Relaxed structures: ZrSe2 on SiH

In the stack, the two sheets are strained by up to about 3% to share a cell.

The stack (H14Se14Si14Zr7), relaxed in r2SCAN+rVV10:
49
Lattice="10.1242 0 0 -5.0621 8.7679 0 0 0 23.5393" pbc="T T F"
H 0 0 6.995
H 6.508 1.252 6.995
H 2.893 2.505 6.995
H -0.723 3.757 6.995
H 5.786 5.01 6.995
H 2.17 6.263 6.995
H -1.447 7.516 6.995
Si 0 0 8.486
Si 6.506 1.252 8.486
Si 2.894 2.507 8.486
Si -0.724 3.758 8.486
Si 5.787 5.009 8.487
Si 2.169 6.262 8.486
Si -1.446 7.516 8.486
Si 4.337 0.836 9.225
Si 0.726 2.087 9.222
Si 7.232 3.337 9.224
Si 3.618 4.595 9.222
Si -0.001 5.845 9.217
Si -3.617 7.096 9.225
Si 2.891 8.352 9.224
H 4.338 0.835 10.717
H 0.727 2.087 10.714
H 7.232 3.337 10.716
H 3.617 4.596 10.713
H -0.002 5.844 10.707
H -3.617 7.096 10.718
H 2.891 8.353 10.716
Se 6.098 1.005 13.415
Se -0.417 2.258 13.422
Se 3.201 3.506 13.422
Se 6.817 4.766 13.418
Se 0.312 6.017 13.433
Se 3.928 7.265 13.416
Se -2.583 8.521 13.415
Zr 0.309 0.17 14.972
Zr 3.926 1.421 14.973
Zr 7.541 2.676 14.972
Zr 1.033 3.928 14.973
Zr 4.649 5.18 14.973
Zr -1.86 6.434 14.972
Zr 1.757 7.686 14.973
Se 8.265 0.587 16.526
Se 1.756 1.839 16.526
Se 5.371 3.092 16.526
Se -1.136 4.346 16.525
Se 2.48 5.598 16.526
Se 6.096 6.85 16.526
Se -0.413 8.104 16.526
